Relaxed structures: I-42d MgGeP2(100) on P63/mmc K3Sb(0001)

1 cell of MgGeP2(100) on 2 of K3Sb(0001), with [010] along [11-20]; the film is strained by +5.0% and −1.4% in the plane and −1.6% along its normal. The learned potential PET-MAD placed the film on the substrate, for up to three pairs of terminations. DFT then relaxed up to 6 Å on each side of the interface, with the rest of the substrate held and the rest of the film rigid, and the same atoms of each slab alone.

The interface (14 Ge, 30 K, 14 Mg, 28 P and 10 Sb atoms), relaxed in r2SCAN+rVV10:
96
Lattice="6.0301 0 0 0 10.4444 0 0 0 60.48" pbc="T T F"
K 0.003 3.482 7.555
K 3.018 8.704 7.555
Sb 3.023 1.746 9.288
K 3.019 5.22 9.342
Sb 0.008 6.968 9.288
K 0.004 10.442 9.342
K 6.021 3.477 11.125
K 3.006 8.699 11.125
K 3.015 1.741 12.899
K 0 6.963 12.899
K 0 0 14.684
Sb 0 3.482 14.684
K 3.015 5.222 14.684
Sb 3.015 8.704 14.684
K 3.015 1.741 16.47
K 0 6.963 16.47
K 0 3.482 18.245
K 3.015 8.704 18.245
K 0 0 20.03
Sb 3.015 1.741 20.03
K 3.015 5.222 20.03
Sb 0 6.963 20.03
K 0 3.482 21.816
K 3.015 8.704 21.816
K 3.015 1.741 23.591
K 0 6.963 23.591
K 0 0 25.377
Sb 0 3.482 25.377
K 3.015 5.222 25.377
Sb 3.015 8.704 25.377
K 3.015 1.741 27.162
K 0 6.963 27.162
K 2.954 8.738 28.902
K 6.028 3.376 29.124
Sb 3.068 1.63 30.506
Sb 5.919 7.014 30.505
K 2.888 5.14 31.224
K 0.044 0.132 31.579
K 3.183 8.943 32.3
P 2.919 2.37 32.995
P 0.554 7.299 32.968
K 5.954 4.108 33.486
Ge 1.773 0.531 34.29
Ge 4.808 7.469 34.541
Mg 2.316 6.25 34.84
Mg 4.234 1.93 35.099
P 3.626 9.729 35.502
P 0.657 1.774 35.951
P 3.499 4.275 36.122
P 0.297 6.967 36.21
Mg 5.052 0.312 37.418
Ge 1.936 3.045 37.427
Mg 2.16 8.474 37.35
Ge 5.043 5.531 37.486
P 3.292 1.685 38.824
P 0.484 4.278 38.755
P 3.702 6.913 38.826
P 0.488 9.521 38.99
Ge 1.992 0.374 40.244
Mg 5.005 2.975 40.238
Mg 1.994 5.62 40.241
Ge 5.008 8.229 40.241
P 3.499 9.521 41.491
P 0.687 1.691 41.654
P 0.277 6.908 41.651
P 3.503 4.299 41.817
Mg 5.009 0.397 43.068
Ge 1.993 3.007 43.068
Ge 5.007 5.596 43.071
Mg 1.99 8.197 43.065
P 0.484 4.299 44.318
P 3.292 1.685 44.478
P 3.702 6.913 44.481
P 0.488 9.521 44.644
Ge 1.992 0.374 45.898
Mg 5.005 2.975 45.892
Mg 1.994 5.62 45.895
Ge 5.008 8.229 45.895
P 3.499 9.521 47.145
P 0.687 1.691 47.308
P 0.277 6.908 47.305
P 3.503 4.299 47.471
Mg 2.178 8.055 48.572
Ge 1.999 3.014 48.729
Mg 5.009 0.35 48.77
Ge 4.97 5.594 48.753
P 0.485 4.332 50.026
P 0.704 9.334 50.052
P 3.191 1.719 50.238
P 3.809 6.952 50.263
Mg 1.495 6.401 51.121
Mg 5.236 2.584 51.36
Ge 1.997 0.13 51.546
Ge 5.47 8.062 51.608
P 4.42 9.815 52.846
P 0.019 0.81 52.956

The strained slab of I-42d MgGeP2(100) alone (14 Ge, 14 Mg and 28 P atoms), relaxed in r2SCAN+rVV10:
56
Lattice="6.0301 0 0 0 10.4444 0 0 0 33.6" pbc="T T F"
P 3.95 0.791 6.917
P 5.589 9.806 7.002
Ge 1.992 0.125 8.339
Ge 4.514 8.031 8.258
Mg 4.78 2.555 8.499
Mg 2.461 6.341 8.683
P 0.163 6.922 9.591
P 0.777 1.688 9.658
P 3.483 4.301 9.836
P 3.314 9.319 9.822
Mg 4.998 0.325 11.1
Ge 1.964 3.005 11.139
Ge 5.033 5.574 11.107
Mg 1.794 8.039 11.267
P 0.477 4.304 12.398
P 3.285 1.668 12.562
P 3.696 6.896 12.564
P 0.481 9.504 12.728
Ge 1.986 0.357 13.982
Mg 4.999 2.958 13.976
Mg 1.987 5.602 13.979
Ge 5.002 8.212 13.979
P 3.492 9.504 15.229
P 0.681 1.674 15.391
P 0.27 6.891 15.389
P 3.496 4.282 15.555
Mg 5.002 0.38 16.806
Ge 1.986 2.99 16.806
Ge 5.001 5.579 16.809
Mg 1.984 8.18 16.803
P 0.477 4.282 18.056
P 3.285 1.668 18.216
P 3.696 6.896 18.218
P 0.481 9.504 18.382
Ge 1.986 0.357 19.636
Mg 4.999 2.958 19.63
Mg 1.987 5.602 19.633
Ge 5.002 8.212 19.633
P 3.492 9.504 20.883
P 0.681 1.674 21.046
P 0.27 6.891 21.043
P 3.496 4.282 21.209
Mg 2.172 8.038 22.31
Mg 5.003 0.333 22.508
Ge 1.992 2.997 22.467
Ge 4.963 5.577 22.491
P 0.479 4.315 23.764
P 0.697 9.317 23.79
P 3.184 1.702 23.976
P 3.803 6.935 24
Mg 1.489 6.384 24.859
Mg 5.23 2.567 25.098
Ge 1.991 0.112 25.284
Ge 5.463 8.044 25.346
P 4.414 9.798 26.584
P 0.013 0.793 26.694

The interface (14 Ge, 30 K, 14 Mg, 28 P and 10 Sb atoms), relaxed in r2SCAN+rVV10:
96
Lattice="6.0301 0 0 0 10.4444 0 0 0 60.48" pbc="T T F"
K 0.003 3.482 7.292
K 3.018 8.704 7.292
Sb 3.023 1.746 9.025
Sb 0.008 6.968 9.025
K 3.019 5.22 9.079
K 0.004 10.442 9.079
K 6.021 3.477 10.861
K 3.006 8.699 10.861
K 3.015 1.741 12.636
K 0 6.963 12.636
K 0 0 14.421
Sb 0 3.482 14.421
K 3.015 5.222 14.421
Sb 3.015 8.704 14.421
K 3.015 1.741 16.207
K 0 6.963 16.207
K 0 3.482 17.982
K 3.015 8.704 17.982
K 0 0 19.767
Sb 3.015 1.741 19.767
K 3.015 5.222 19.767
Sb 0 6.963 19.767
K 0 3.482 21.553
K 3.015 8.704 21.553
K 3.015 1.741 23.328
K 0 6.963 23.328
K 0 0 25.114
Sb 0 3.482 25.114
K 3.015 5.222 25.114
Sb 3.015 8.704 25.114
K 3.015 1.741 26.899
K 0 6.963 26.899
K 6.006 3.602 28.63
K 2.985 8.509 29.139
Sb 5.955 6.685 30.226
Sb 3.129 1.918 30.452
K 0.037 10.166 30.747
K 2.965 5.437 31.285
K 0.042 3.178 32.091
P 3.725 0.971 32.753
P 2.229 9.844 33.067
K 0.252 7.317 33.498
Ge 1.702 4.496 34.492
Ge 3.606 2.595 34.7
Mg 0.715 0.484 34.882
Mg 3.258 8.743 35.085
P 5.845 3.223 35.565
P 2.57 6.308 35.939
P 5.652 8.969 36.194
P 2.852 0.991 36.253
Mg 4.312 4.886 37.335
Ge 1.204 7.524 37.421
Mg 1.168 2.367 37.554
Ge 4.205 10.161 37.606
P 2.662 8.835 38.753
P 5.521 1.057 38.902
P 5.932 6.274 38.904
P 2.717 3.666 39.067
Ge 4.221 2.369 40.322
Ge 1.207 4.958 40.318
Mg 4.223 7.567 40.319
Mg 1.205 10.212 40.316
P 5.728 3.666 41.568
P 2.917 1.052 41.731
P 2.506 6.279 41.729
P 5.732 8.888 41.894
Mg 1.208 2.345 43.146
Mg 4.22 4.99 43.143
Ge 1.206 7.591 43.149
Ge 4.222 10.18 43.145
P 2.713 8.888 44.395
P 5.521 1.057 44.556
P 5.932 6.274 44.558
P 2.717 3.666 44.722
Ge 4.221 2.369 45.976
Ge 1.207 4.958 45.972
Mg 4.223 7.567 45.973
Mg 1.205 10.212 45.97
P 5.728 3.666 47.223
P 2.917 1.052 47.385
P 2.506 6.279 47.383
P 5.732 8.888 47.549
Mg 1.292 2.445 48.752
Mg 4.258 5.052 48.821
Ge 1.221 7.591 48.807
Ge 4.237 10.192 48.812
P 5.608 1.157 50.096
P 2.626 8.947 50.111
P 6.022 6.25 50.326
P 2.728 3.804 50.463
Ge 3.962 2.088 51.406
Mg 4.496 7.949 51.487
Ge 0.771 4.414 51.59
Mg 1.056 10.318 51.818
P 3.43 0.585 52.973
P 5.035 9.636 53.214

The strained slab of I-42d MgGeP2(100) alone (14 Ge, 14 Mg and 28 P atoms), relaxed in r2SCAN+rVV10:
56
Lattice="6.0301 0 0 0 10.4444 0 0 0 33.6" pbc="T T F"
P 4.153 1.152 6.744
P 2.593 0.028 7.876
Ge 1.61 4.585 7.96
Mg 0.149 0.784 8.261
Ge 3.749 2.831 8.359
Mg 3.623 8.236 8.653
P 5.847 3.506 9.324
P 2.539 6.191 9.582
P 2.913 1.072 9.819
P 5.778 9.02 9.754
Mg 4.336 4.927 10.979
Ge 1.223 7.524 10.996
Mg 1.129 2.365 11.133
Ge 4.253 10.127 11.154
P 2.695 8.82 12.326
P 5.535 1.04 12.489
P 5.946 6.257 12.491
P 2.731 3.649 12.655
Ge 4.236 2.352 13.909
Ge 1.222 4.941 13.905
Mg 4.237 7.551 13.906
Mg 1.219 10.196 13.903
P 5.742 3.649 15.156
P 2.931 1.035 15.318
P 2.52 6.263 15.316
P 5.746 8.872 15.482
Mg 1.222 2.329 16.733
Mg 4.234 4.973 16.73
Ge 1.22 7.574 16.736
Ge 4.236 10.163 16.733
P 2.727 8.871 17.983
P 5.535 1.04 18.143
P 5.946 6.257 18.145
P 2.731 3.649 18.309
Ge 4.236 2.352 19.563
Ge 1.222 4.941 19.56
Mg 4.237 7.551 19.56
Mg 1.219 10.196 19.557
P 5.742 3.649 20.81
P 2.931 1.035 20.973
P 2.52 6.263 20.97
P 5.746 8.872 21.136
Mg 1.306 2.428 22.339
Mg 4.272 5.035 22.408
Ge 1.235 7.575 22.395
Ge 4.251 10.176 22.399
P 5.622 1.14 23.683
P 2.64 8.93 23.698
P 0.006 6.234 23.913
P 2.742 3.788 24.05
Ge 3.976 2.072 24.994
Mg 4.51 7.932 25.074
Ge 0.785 4.397 25.177
Mg 1.071 10.302 25.405
P 3.444 0.568 26.56
P 5.049 9.62 26.802
